Relaxed structures from a DFT study of CoCp(CO)2 adsorbed on TiN(111), with a full layer of O in the places of the next N

They can include metastable forms and reference structures, such as a clean host or a free molecule. Learned potentials proposed many of the starting structures, and made any amorphous part.

A slab (C7CoH5N36O26Ti48), relaxed in r2SCAN+rVV10 with the first 48 atoms held:
123
Lattice="10.3475 0 0 -5.1737 8.9612 0 0 0 30" pbc="T T F"
O 1.725 0 5
O 6.898 0 5
O -0.862 1.494 5
O 4.311 1.494 5
O 1.725 2.987 5
O 6.898 2.987 5
O -0.862 4.481 5
O 4.311 4.481 5
O -3.449 5.974 5
O 1.725 5.974 5
O -0.862 7.468 5
O 4.311 7.468 5
Ti 3.449 0 5.95
Ti 8.623 0 5.95
Ti 0.862 1.494 5.95
Ti 6.036 1.494 5.95
Ti -1.725 2.987 5.95
Ti 3.449 2.987 5.95
Ti 0.862 4.481 5.95
Ti 6.036 4.481 5.95
Ti -1.725 5.974 5.95
Ti 3.449 5.974 5.95
Ti -4.311 7.468 5.95
Ti 0.862 7.468 5.95
N 0 0 7.17
N 5.174 0 7.17
N 2.587 1.494 7.17
N 7.761 1.494 7.17
N 0 2.987 7.17
N 5.174 2.987 7.17
N -2.587 4.481 7.17
N 2.587 4.481 7.17
N 0 5.974 7.17
N 5.174 5.974 7.17
N -2.587 7.468 7.17
N 2.587 7.468 7.17
Ti 1.725 0 8.389
Ti 6.898 0 8.389
Ti -0.862 1.494 8.389
Ti 4.311 1.494 8.389
Ti 1.725 2.987 8.389
Ti 6.898 2.987 8.389
Ti -0.862 4.481 8.389
Ti 4.311 4.481 8.389
Ti -3.449 5.974 8.389
Ti 1.725 5.974 8.389
Ti -0.862 7.468 8.389
Ti 4.311 7.468 8.389
N 3.449 0.002 9.609
N 8.624 0.002 9.608
N 0.863 1.495 9.61
N 6.036 1.495 9.608
N -1.724 2.988 9.609
N 3.45 2.989 9.611
N 0.864 4.481 9.609
N 6.036 4.483 9.61
N -1.725 5.976 9.609
N 3.451 5.975 9.61
N -4.311 7.469 9.611
N 0.863 7.468 9.608
Ti 0 0.003 10.82
Ti 5.174 0.002 10.817
Ti 2.588 1.495 10.822
Ti 7.762 1.495 10.819
Ti 0 2.99 10.822
Ti 5.176 2.99 10.82
Ti -2.586 4.482 10.821
Ti 2.587 4.483 10.822
Ti 0.001 5.974 10.817
Ti 5.176 5.976 10.823
Ti -2.585 7.47 10.822
Ti 2.589 7.47 10.817
N 1.726 0.002 12.062
N 6.902 0.004 12.052
N -0.861 1.496 12.059
N 4.31 1.496 12.059
N 1.726 2.989 12.061
N 6.9 2.991 12.058
N -0.86 4.483 12.059
N 4.313 4.483 12.062
N -3.45 5.977 12.061
N 1.728 5.975 12.056
N -0.863 7.471 12.056
N 4.313 7.469 12.06
Ti 3.461 0.014 13.312
Ti 8.631 0.012 13.298
Ti 0.869 1.508 13.303
Ti 6.042 1.507 13.287
Ti -1.719 2.998 13.297
Ti 3.457 3.005 13.306
Ti 0.865 4.493 13.303
Ti 6.044 4.494 13.306
Ti -1.716 5.982 13.294
Ti 3.455 5.991 13.31
Ti -4.301 7.483 13.31
Ti 0.869 7.479 13.277
O 10.344 0.003 14.227
O 2.587 1.494 14.233
O 7.758 1.49 14.236
O 0 2.989 14.233
O 5.179 2.984 14.229
O -2.587 4.481 14.233
O 2.584 4.487 14.227
O 0.002 5.979 14.235
O 5.174 5.976 14.232
O -2.581 7.468 14.229
O 2.583 7.473 14.233
O 0.006 8.96 14.22
H 6.882 0.504 16.372
H 0.389 7.117 16.473
O 3.588 3.198 16.894
O -3.578 8.502 16.954
C 3.863 2.105 17.116
C 6.302 0.126 17.2
C -2.507 8.869 17.151
C 0.443 7.861 17.253
Co 4.255 0.474 17.508
C 6.058 0.815 18.438
C -0.225 7.787 18.525
H 6.433 1.796 18.686
H -0.854 6.973 18.851
C 0.082 8.954 19.273
H 4.907 0.23 20.265

A slab (C7CoH5N36O26Ti48), relaxed in r2SCAN+rVV10 with the first 48 atoms held:
123
Lattice="10.3475 0 0 -5.1737 8.9612 0 0 0 30" pbc="T T F"
O 1.725 0 5
O 6.898 0 5
O -0.862 1.494 5
O 4.311 1.494 5
O 1.725 2.987 5
O 6.898 2.987 5
O -0.862 4.481 5
O 4.311 4.481 5
O -3.449 5.974 5
O 1.725 5.974 5
O -0.862 7.468 5
O 4.311 7.468 5
Ti 3.449 0 5.95
Ti 8.623 0 5.95
Ti 0.862 1.494 5.95
Ti 6.036 1.494 5.95
Ti -1.725 2.987 5.95
Ti 3.449 2.987 5.95
Ti 0.862 4.481 5.95
Ti 6.036 4.481 5.95
Ti -1.725 5.974 5.95
Ti 3.449 5.974 5.95
Ti -4.311 7.468 5.95
Ti 0.862 7.468 5.95
N 0 0 7.17
N 5.174 0 7.17
N 2.587 1.494 7.17
N 7.761 1.494 7.17
N 0 2.987 7.17
N 5.174 2.987 7.17
N -2.587 4.481 7.17
N 2.587 4.481 7.17
N 0 5.974 7.17
N 5.174 5.974 7.17
N -2.587 7.468 7.17
N 2.587 7.468 7.17
Ti 1.725 0 8.389
Ti 6.898 0 8.389
Ti -0.862 1.494 8.389
Ti 4.311 1.494 8.389
Ti 1.725 2.987 8.389
Ti 6.898 2.987 8.389
Ti -0.862 4.481 8.389
Ti 4.311 4.481 8.389
Ti -3.449 5.974 8.389
Ti 1.725 5.974 8.389
Ti -0.862 7.468 8.389
Ti 4.311 7.468 8.389
N 3.449 0.002 9.61
N 8.624 0.001 9.609
N 0.864 1.495 9.609
N 6.037 1.495 9.608
N -1.724 2.989 9.609
N 3.45 2.988 9.611
N 0.864 4.481 9.609
N 6.037 4.482 9.611
N -1.725 5.975 9.608
N 3.451 5.975 9.609
N -4.311 7.469 9.61
N 0.863 7.469 9.608
Ti 0.002 0.004 10.82
Ti 5.176 0.003 10.817
Ti 2.587 1.496 10.823
Ti 7.761 1.496 10.819
Ti 0.001 2.988 10.821
Ti 5.177 2.987 10.819
Ti -2.583 4.483 10.821
Ti 2.589 4.484 10.822
Ti 0 5.976 10.817
Ti 5.174 5.977 10.822
Ti -2.584 7.469 10.822
Ti 2.589 7.468 10.817
N 1.726 0.002 12.062
N 6.899 0.005 12.052
N -0.859 1.497 12.058
N 4.312 1.495 12.06
N 1.727 2.987 12.06
N 6.9 2.988 12.058
N -0.862 4.483 12.058
N 4.311 4.482 12.062
N -3.448 5.976 12.06
N 1.729 5.974 12.056
N -0.863 7.47 12.056
N 4.314 7.466 12.06
Ti 3.46 0.011 13.307
Ti 8.631 0.011 13.286
Ti 0.869 1.505 13.309
Ti 6.043 1.504 13.303
Ti -1.718 2.994 13.297
Ti 3.456 3.001 13.309
Ti 0.865 4.489 13.291
Ti 6.046 4.492 13.299
Ti -1.717 5.981 13.303
Ti 3.454 5.99 13.317
Ti -4.3 7.481 13.306
Ti 0.867 7.478 13.276
O 10.343 0.002 14.229
O 2.588 1.494 14.232
O 7.759 1.488 14.237
O 0.001 2.987 14.233
O 5.179 2.985 14.224
O -2.585 4.481 14.232
O 2.584 4.485 14.23
O 0.002 5.976 14.233
O 5.175 5.972 14.232
O -2.58 7.467 14.227
O 2.583 7.472 14.221
O 0.006 8.96 14.233
H 0.822 6.625 16.41
H 7.296 0.022 16.476
O 4.09 3.949 16.913
O -4.25 7.607 16.891
C 3.833 5.046 17.132
C 5.032 7.243 17.124
C 1.405 7.018 17.229
C 2.084 8.248 17.265
Co 3.453 6.681 17.52
C 1.664 6.342 18.471
C 2.763 8.338 18.53
H 1.299 5.36 18.733
H 8.564 0.197 18.842
C 2.47 7.176 19.291
H 2.828 6.95 20.282

A slab (C7CoH5N36O26Ti48), relaxed in r2SCAN+rVV10 with the first 48 atoms held:
123
Lattice="10.3475 0 0 -5.1737 8.9612 0 0 0 30" pbc="T T F"
O 1.725 0 5
O 6.898 0 5
O -0.862 1.494 5
O 4.311 1.494 5
O 1.725 2.987 5
O 6.898 2.987 5
O -0.862 4.481 5
O 4.311 4.481 5
O -3.449 5.974 5
O 1.725 5.974 5
O -0.862 7.468 5
O 4.311 7.468 5
Ti 3.449 0 5.95
Ti 8.623 0 5.95
Ti 0.862 1.494 5.95
Ti 6.036 1.494 5.95
Ti -1.725 2.987 5.95
Ti 3.449 2.987 5.95
Ti 0.862 4.481 5.95
Ti 6.036 4.481 5.95
Ti -1.725 5.974 5.95
Ti 3.449 5.974 5.95
Ti -4.311 7.468 5.95
Ti 0.862 7.468 5.95
N 0 0 7.17
N 5.174 0 7.17
N 2.587 1.494 7.17
N 7.761 1.494 7.17
N 0 2.987 7.17
N 5.174 2.987 7.17
N -2.587 4.481 7.17
N 2.587 4.481 7.17
N 0 5.974 7.17
N 5.174 5.974 7.17
N -2.587 7.468 7.17
N 2.587 7.468 7.17
Ti 1.725 0 8.389
Ti 6.898 0 8.389
Ti -0.862 1.494 8.389
Ti 4.311 1.494 8.389
Ti 1.725 2.987 8.389
Ti 6.898 2.987 8.389
Ti -0.862 4.481 8.389
Ti 4.311 4.481 8.389
Ti -3.449 5.974 8.389
Ti 1.725 5.974 8.389
Ti -0.862 7.468 8.389
Ti 4.311 7.468 8.389
N 3.449 0.002 9.61
N 8.623 0.002 9.61
N 0.863 1.494 9.61
N 6.036 1.496 9.61
N -1.724 2.988 9.609
N 3.45 2.988 9.61
N 0.864 4.481 9.608
N 6.037 4.482 9.61
N -1.724 5.976 9.608
N 3.451 5.975 9.609
N -4.311 7.47 9.609
N 0.863 7.469 9.608
Ti 0.002 0.002 10.822
Ti 5.176 0.002 10.819
Ti 2.587 1.498 10.819
Ti 7.761 1.497 10.821
Ti 0.001 2.989 10.821
Ti 5.175 2.99 10.822
Ti -2.584 4.482 10.818
Ti 2.589 4.483 10.819
Ti 0.001 5.977 10.818
Ti 5.175 5.978 10.822
Ti -2.587 7.469 10.819
Ti 2.588 7.469 10.817
N 1.724 0.003 12.061
N 6.9 0.004 12.059
N -0.86 1.496 12.06
N 4.314 1.497 12.059
N 1.727 2.987 12.06
N 6.899 2.988 12.062
N -0.862 4.481 12.055
N 4.312 4.482 12.059
N -3.451 5.977 12.058
N 1.727 5.977 12.055
N -0.861 7.471 12.053
N 4.313 7.47 12.06
Ti 3.454 0.011 13.293
Ti 8.627 0.008 13.299
Ti 0.868 1.506 13.312
Ti 6.043 1.508 13.318
Ti -1.718 2.999 13.3
Ti 3.454 3.002 13.305
Ti 0.869 4.49 13.29
Ti 6.046 4.494 13.299
Ti -1.717 5.987 13.283
Ti 3.457 5.985 13.296
Ti -4.303 7.479 13.313
Ti 0.867 7.478 13.293
O 10.345 0 14.228
O 2.59 1.494 14.231
O 7.761 1.494 14.23
O 0 2.991 14.233
O 5.172 2.991 14.229
O -2.581 4.485 14.236
O 2.585 4.485 14.234
O 0.002 5.974 14.223
O 5.175 5.978 14.233
O -2.585 7.465 14.226
O 2.582 7.465 14.235
O 0.001 8.96 14.222
H -1.21 5.274 16.451
H 1.288 6.28 16.488
O 5.657 1.397 16.932
O -3.445 8.835 16.93
C 5.133 0.404 17.173
C -2.388 8.453 17.169
C -0.741 5.804 17.265
C 0.564 6.326 17.286
Co -0.814 7.877 17.569
C -1.364 6.137 18.517
C 0.753 6.981 18.553
H -2.38 5.893 18.789
H 1.648 7.501 18.858
C -0.426 6.829 19.329
H -0.594 7.205 20.325

A slab (C7CoH5N36O26Ti48), relaxed in r2SCAN+rVV10 with the first 48 atoms held:
123
Lattice="10.3475 0 0 -5.1737 8.9612 0 0 0 30" pbc="T T F"
O 1.725 0 5
O 6.898 0 5
O -0.862 1.494 5
O 4.311 1.494 5
O 1.725 2.987 5
O 6.898 2.987 5
O -0.862 4.481 5
O 4.311 4.481 5
O -3.449 5.974 5
O 1.725 5.974 5
O -0.862 7.468 5
O 4.311 7.468 5
Ti 3.449 0 5.95
Ti 8.623 0 5.95
Ti 0.862 1.494 5.95
Ti 6.036 1.494 5.95
Ti -1.725 2.987 5.95
Ti 3.449 2.987 5.95
Ti 0.862 4.481 5.95
Ti 6.036 4.481 5.95
Ti -1.725 5.974 5.95
Ti 3.449 5.974 5.95
Ti -4.311 7.468 5.95
Ti 0.862 7.468 5.95
N 0 0 7.17
N 5.174 0 7.17
N 2.587 1.494 7.17
N 7.761 1.494 7.17
N 0 2.987 7.17
N 5.174 2.987 7.17
N -2.587 4.481 7.17
N 2.587 4.481 7.17
N 0 5.974 7.17
N 5.174 5.974 7.17
N -2.587 7.468 7.17
N 2.587 7.468 7.17
Ti 1.725 0 8.389
Ti 6.898 0 8.389
Ti -0.862 1.494 8.389
Ti 4.311 1.494 8.389
Ti 1.725 2.987 8.389
Ti 6.898 2.987 8.389
Ti -0.862 4.481 8.389
Ti 4.311 4.481 8.389
Ti -3.449 5.974 8.389
Ti 1.725 5.974 8.389
Ti -0.862 7.468 8.389
Ti 4.311 7.468 8.389
N 3.45 0.003 9.609
N 8.623 0.001 9.61
N 0.863 1.496 9.61
N 6.037 1.495 9.61
N -1.724 2.988 9.61
N 3.449 2.989 9.61
N 0.863 4.482 9.61
N 6.036 4.482 9.61
N -1.724 5.975 9.608
N 3.449 5.975 9.609
N -4.311 7.469 9.608
N 0.864 7.469 9.609
Ti 0.003 0.003 10.818
Ti 5.176 0.002 10.819
Ti 2.588 1.497 10.82
Ti 7.762 1.496 10.823
Ti 0 2.989 10.821
Ti 5.173 2.988 10.819
Ti -2.585 4.483 10.82
Ti 2.588 4.483 10.823
Ti 0.001 5.978 10.818
Ti 5.175 5.978 10.819
Ti -2.585 7.471 10.817
Ti 2.588 7.47 10.822
N 1.725 0.005 12.054
N 6.899 0.003 12.059
N -0.862 1.497 12.061
N 4.313 1.498 12.059
N 1.727 2.989 12.061
N 6.901 2.988 12.06
N -0.861 4.481 12.06
N 4.311 4.482 12.061
N -3.448 5.976 12.053
N 1.726 5.976 12.06
N -0.86 7.47 12.055
N 4.31 7.47 12.058
Ti 3.456 0.013 13.291
Ti 8.633 0.009 13.3
Ti 0.869 1.505 13.299
Ti 6.041 1.502 13.304
Ti -1.718 2.998 13.319
Ti 3.455 2.999 13.312
Ti 0.866 4.496 13.3
Ti 6.04 4.492 13.293
Ti -1.72 5.987 13.292
Ti 3.457 5.986 13.311
Ti -4.304 7.478 13.287
Ti 0.87 7.48 13.296
O 2.587 1.492 14.233
O 7.76 1.493 14.229
O 0.001 2.988 14.23
O 5.177 2.988 14.232
O -2.588 4.485 14.223
O 2.585 4.482 14.23
O -0.005 5.979 14.236
O 5.177 5.979 14.226
O -2.585 7.472 14.222
O 2.587 7.468 14.233
O -5.167 8.96 14.236
O -0.003 8.959 14.234
H -1.225 7.249 16.444
H -3.727 8.243 16.49
O 8.317 3.137 16.934
O 4.414 4.695 16.955
C 7.809 4.138 17.177
C 5.475 5.072 17.185
C -1.924 7.193 17.263
C -3.231 7.71 17.287
Co 7.056 5.636 17.576
C -1.696 6.527 18.517
C -3.814 7.369 18.557
H -0.79 6.007 18.788
H 5.527 7.608 18.863
C -2.85 6.672 19.332
H -2.983 6.287 20.329

A slab (C7CoH5N36O26Ti48), relaxed in rev-vdW-DF2 with the first 48 atoms held:
123
Lattice="10.362 0 0 -5.181 8.9737 0 0 0 30.042" pbc="T T F"
O 1.727 0 5.007
O 6.908 0 5.007
O -0.863 1.496 5.007
O 4.317 1.496 5.007
O 1.727 2.991 5.007
O 6.908 2.991 5.007
O -0.863 4.487 5.007
O 4.317 4.487 5.007
O -3.454 5.982 5.007
O 1.727 5.982 5.007
O -0.863 7.479 5.007
O 4.317 7.479 5.007
Ti 3.454 0 5.958
Ti 8.635 0 5.958
Ti 0.863 1.496 5.958
Ti 6.045 1.496 5.958
Ti -1.727 2.991 5.958
Ti 3.454 2.991 5.958
Ti 0.863 4.487 5.958
Ti 6.045 4.487 5.958
Ti -1.727 5.982 5.958
Ti 3.454 5.982 5.958
Ti -4.317 7.479 5.958
Ti 0.863 7.479 5.958
N 0 0 7.18
N 5.181 0 7.18
N 2.591 1.496 7.18
N 7.772 1.496 7.18
N 0 2.991 7.18
N 5.181 2.991 7.18
N -2.591 4.487 7.18
N 2.591 4.487 7.18
N 0 5.982 7.18
N 5.181 5.982 7.18
N -2.591 7.479 7.18
N 2.591 7.479 7.18
Ti 1.727 0 8.401
Ti 6.908 0 8.401
Ti -0.863 1.496 8.401
Ti 4.317 1.496 8.401
Ti 1.727 2.991 8.401
Ti 6.908 2.991 8.401
Ti -0.863 4.487 8.401
Ti 4.317 4.487 8.401
Ti -3.454 5.982 8.401
Ti 1.727 5.982 8.401
Ti -0.863 7.479 8.401
Ti 4.317 7.479 8.401
N 3.454 0.002 9.622
N 8.636 0.002 9.622
N 0.865 1.497 9.623
N 6.045 1.498 9.621
N -1.726 2.993 9.622
N 3.455 2.993 9.623
N 0.865 4.488 9.622
N 6.045 4.489 9.623
N -1.727 5.984 9.622
N 3.455 5.984 9.623
N -4.317 7.479 9.623
N 0.864 7.479 9.621
Ti 0.001 0.003 10.836
Ti 5.182 0.003 10.832
Ti 2.592 1.498 10.836
Ti 7.773 1.498 10.835
Ti 0.001 2.995 10.838
Ti 5.183 2.994 10.835
Ti -2.589 4.489 10.837
Ti 2.591 4.49 10.837
Ti 0.001 5.984 10.834
Ti 5.183 5.985 10.838
Ti -2.588 7.481 10.837
Ti 2.592 7.481 10.833
N 1.728 0.002 12.075
N 6.912 0.003 12.066
N -0.862 1.498 12.074
N 4.316 1.498 12.072
N 1.728 2.993 12.075
N 6.91 2.995 12.073
N -0.862 4.489 12.074
N 4.319 4.49 12.076
N -3.454 5.985 12.075
N 1.73 5.983 12.071
N -0.864 7.48 12.069
N 4.319 7.479 12.075
Ti 3.465 0.01 13.319
Ti 8.641 0.009 13.312
Ti 0.87 1.507 13.321
Ti 6.049 1.505 13.304
Ti -1.723 2.998 13.316
Ti 3.46 3.005 13.32
Ti 0.866 4.497 13.319
Ti 6.05 4.496 13.323
Ti -1.72 5.989 13.313
Ti 3.458 5.997 13.326
Ti -4.309 7.49 13.325
Ti 0.868 7.488 13.294
O -0.002 0.002 14.255
O 5.185 0 14.25
O 2.592 1.496 14.26
O 7.768 1.492 14.265
O 0 2.992 14.261
O 5.185 2.988 14.256
O -2.59 4.487 14.261
O 2.589 4.49 14.256
O 0.002 5.987 14.264
O 5.181 5.984 14.259
O -2.586 7.479 14.257
O 2.586 7.482 14.26
H 6.899 0.357 16.422
H 0.313 7.018 16.541
O 3.676 3.189 17.069
O -3.605 8.51 17.077
C 3.924 2.077 17.264
C 0.407 7.762 17.328
C -2.519 8.858 17.268
C 1.137 8.967 17.265
Co 4.278 0.415 17.617
C 6.119 0.69 18.512
C -0.239 7.706 18.62
H 6.536 1.663 18.758
H -0.889 6.905 18.96
C 0.124 8.862 19.367
H 4.989 0.137 20.375

A slab (C7CoH5N36O26Ti48), relaxed in vdW-DF2 with the first 48 atoms held:
123
Lattice="10.6041 0 0 -5.3021 9.1834 0 0 0 30.744" pbc="T T F"
O 1.768 0 5.124
O 7.069 0 5.124
O -0.883 1.531 5.124
O 4.418 1.531 5.124
O 1.768 3.061 5.124
O 7.069 3.061 5.124
O -0.883 4.592 5.124
O 4.418 4.592 5.124
O -3.535 6.122 5.124
O 1.768 6.122 5.124
O -0.883 7.653 5.124
O 4.418 7.653 5.124
Ti 3.534 0 6.098
Ti 8.837 0 6.098
Ti 0.883 1.531 6.098
Ti 6.186 1.531 6.098
Ti -1.768 3.061 6.098
Ti 3.534 3.061 6.098
Ti 0.883 4.592 6.098
Ti 6.186 4.592 6.098
Ti -1.768 6.122 6.098
Ti 3.534 6.122 6.098
Ti -4.418 7.653 6.098
Ti 0.883 7.653 6.098
N 0 0 7.348
N 5.302 0 7.348
N 2.651 1.531 7.348
N 7.953 1.531 7.348
N 0 3.061 7.348
N 5.302 3.061 7.348
N -2.651 4.592 7.348
N 2.651 4.592 7.348
N 0 6.122 7.348
N 5.302 6.122 7.348
N -2.651 7.653 7.348
N 2.651 7.653 7.348
Ti 1.768 0 8.597
Ti 7.069 0 8.597
Ti -0.883 1.531 8.597
Ti 4.418 1.531 8.597
Ti 1.768 3.061 8.597
Ti 7.069 3.061 8.597
Ti -0.883 4.592 8.597
Ti 4.418 4.592 8.597
Ti -3.535 6.122 8.597
Ti 1.768 6.122 8.597
Ti -0.883 7.653 8.597
Ti 4.418 7.653 8.597
N 3.534 0.002 9.833
N 8.839 0.002 9.833
N 0.885 4.592 9.834
N 6.186 4.594 9.834
N 0.884 1.532 9.853
N 6.186 1.533 9.851
N -1.766 3.063 9.852
N 3.536 3.063 9.853
N -1.768 6.124 9.852
N 3.536 6.124 9.853
N -4.417 7.654 9.853
N 0.885 7.653 9.851
Ti 5.275 0.003 11.084
Ti 10.578 0.004 11.091
Ti 2.667 1.509 11.089
Ti 7.97 1.509 11.086
Ti 0.015 3.089 11.095
Ti 5.319 3.089 11.092
Ti 2.624 4.596 11.09
Ti 7.927 4.594 11.091
Ti 0.015 6.1 11.087
Ti 5.319 6.101 11.093
Ti -2.634 7.68 11.094
Ti 2.668 7.681 11.088
N 7.085 0.003 12.343
N -0.89 7.665 12.347
N 1.78 0.002 12.353
N 4.412 1.523 12.351
N 9.715 1.523 12.354
N 1.762 3.074 12.352
N 7.066 3.075 12.35
N -0.869 4.594 12.354
N 4.432 4.595 12.354
N 1.764 6.114 12.351
N 7.064 6.114 12.356
N 4.414 7.665 12.353
Ti 0.889 1.541 13.576
Ti 6.188 1.541 13.559
Ti -1.763 3.065 13.573
Ti 3.54 3.074 13.573
Ti -1.765 6.13 13.57
Ti 3.537 6.136 13.579
Ti -4.408 7.663 13.582
Ti 0.89 7.661 13.554
Ti 3.544 0.012 13.769
Ti 8.846 0.009 13.765
Ti 0.885 4.602 13.777
Ti 6.19 4.603 13.78
O 5.296 0 14.559
O 10.59 0.004 14.571
O 2.659 1.521 14.573
O 7.955 1.515 14.578
O 0.009 3.078 14.575
O 5.315 3.072 14.571
O 2.635 4.597 14.569
O 7.94 4.591 14.576
O 0.01 6.117 14.579
O 5.309 6.112 14.574
O -2.635 7.669 14.571
O 2.654 7.673 14.572
H 6.944 0.606 16.822
H 0.39 7.399 16.899
O 3.602 3.307 17.373
O -3.714 8.633 17.458
C 3.86 2.204 17.604
C 6.395 0.192 17.652
C 0.44 8.127 17.692
C -2.657 9.059 17.657
Co 4.262 0.522 18.003
C 6.164 0.851 18.921
C -0.198 8.005 18.989
H 6.532 1.829 19.189
H -0.781 7.16 19.317
C 0.109 9.163 19.764
H 5.095 0.178 20.774
